Relaxed structures from a DFT study of ZnBr adsorbed on Mo(110)

They can include metastable forms and reference structures, such as a clean host or a free molecule. Learned potentials proposed many of the starting structures, and made any amorphous part.

A slab (BrMo64Zn), relaxed in rev-vdW-DF2 with the first 32 atoms held:
66
Lattice="10.9074 0 0 -3.6358 10.2836 0 0 0 25" pbc="T T F"
Mo 0 0 6
Mo 2.727 0 6
Mo 5.454 0 6
Mo 8.181 0 6
Mo -0.909 2.571 6
Mo 1.818 2.571 6
Mo 4.545 2.571 6
Mo 7.272 2.571 6
Mo -1.818 5.142 6
Mo 0.909 5.142 6
Mo 3.636 5.142 6
Mo 6.363 5.142 6
Mo -2.727 7.713 6
Mo 0 7.713 6
Mo 2.727 7.713 6
Mo 5.454 7.713 6
Mo 0.909 1.285 8.226
Mo 3.636 1.285 8.226
Mo 6.363 1.285 8.226
Mo 9.089 1.285 8.226
Mo 0 3.856 8.226
Mo 2.727 3.856 8.226
Mo 5.454 3.856 8.226
Mo 8.181 3.856 8.226
Mo -0.909 6.427 8.226
Mo 1.818 6.427 8.226
Mo 4.545 6.427 8.226
Mo 7.272 6.427 8.226
Mo -1.818 8.998 8.226
Mo 0.909 8.998 8.226
Mo 3.636 8.998 8.226
Mo 6.363 8.998 8.226
Mo 6.37 5.15 10.449
Mo -0.914 10.275 10.449
Mo 8.177 0.002 10.47
Mo -0.909 2.571 10.464
Mo 1.812 2.571 10.46
Mo 4.545 2.571 10.463
Mo 7.274 2.57 10.462
Mo -1.817 5.141 10.464
Mo 0.911 5.14 10.467
Mo 3.634 5.147 10.46
Mo 0.001 7.712 10.464
Mo 2.727 7.713 10.464
Mo 5.455 7.714 10.464
Mo 8.179 7.714 10.463
Mo 1.82 10.282 10.462
Mo 7.271 10.282 10.464
Mo 0.901 1.297 12.603
Mo 3.643 1.265 12.595
Mo 6.36 1.288 12.62
Mo 9.095 1.282 12.601
Mo 0.004 3.856 12.603
Mo 2.718 3.863 12.625
Mo 5.475 3.856 12.595
Mo 8.175 3.853 12.604
Mo -0.916 6.432 12.599
Mo 1.819 6.423 12.603
Mo 4.531 6.431 12.602
Mo 7.27 6.422 12.596
Mo -1.813 9.001 12.596
Mo 0.91 9.004 12.605
Mo 3.64 8.994 12.601
Mo 6.366 8.996 12.604
Zn 4.172 2.836 14.787
Br 4.475 2.636 17.023

A slab (BrMo64Zn), relaxed in rev-vdW-DF2 with the first 32 atoms held:
66
Lattice="10.9074 0 0 -3.6358 10.2836 0 0 0 25" pbc="T T F"
Mo 0 0 6
Mo 2.727 0 6
Mo 5.454 0 6
Mo 8.181 0 6
Mo -0.909 2.571 6
Mo 1.818 2.571 6
Mo 4.545 2.571 6
Mo 7.272 2.571 6
Mo -1.818 5.142 6
Mo 0.909 5.142 6
Mo 3.636 5.142 6
Mo 6.363 5.142 6
Mo -2.727 7.713 6
Mo 0 7.713 6
Mo 2.727 7.713 6
Mo 5.454 7.713 6
Mo 0.909 1.285 8.226
Mo 3.636 1.285 8.226
Mo 6.363 1.285 8.226
Mo 9.089 1.285 8.226
Mo 0 3.856 8.226
Mo 2.727 3.856 8.226
Mo 5.454 3.856 8.226
Mo 8.181 3.856 8.226
Mo -0.909 6.427 8.226
Mo 1.818 6.427 8.226
Mo 4.545 6.427 8.226
Mo 7.272 6.427 8.226
Mo -1.818 8.998 8.226
Mo 0.909 8.998 8.226
Mo 3.636 8.998 8.226
Mo 6.363 8.998 8.226
Mo 8.179 0.001 10.458
Mo 10.905 -0.001 10.468
Mo 1.818 2.574 10.468
Mo 4.541 2.566 10.457
Mo 7.271 2.564 10.457
Mo 9.995 2.574 10.46
Mo -1.812 5.144 10.456
Mo 0.908 5.143 10.457
Mo 3.634 5.144 10.46
Mo 6.351 5.15 10.481
Mo -2.723 7.718 10.457
Mo 0.002 7.712 10.465
Mo 2.741 7.703 10.468
Mo 5.451 7.714 10.459
Mo -0.906 10.282 10.467
Mo 1.819 10.282 10.466
Mo 0.92 1.278 12.604
Mo 3.628 1.27 12.607
Mo 6.371 1.269 12.603
Mo 9.076 1.298 12.607
Mo 2.715 3.834 12.592
Mo 5.406 3.818 12.573
Mo 8.228 3.823 12.641
Mo -0.016 3.865 12.607
Mo -0.89 6.425 12.603
Mo 1.824 6.417 12.595
Mo 7.291 6.486 12.572
Mo -1.806 9.011 12.607
Mo 0.903 9.003 12.608
Mo 3.647 8.996 12.595
Mo 6.38 9.016 12.593
Mo 4.504 6.456 12.716
Zn 6.933 4.74 14.718
Br 4.908 6.149 15.323
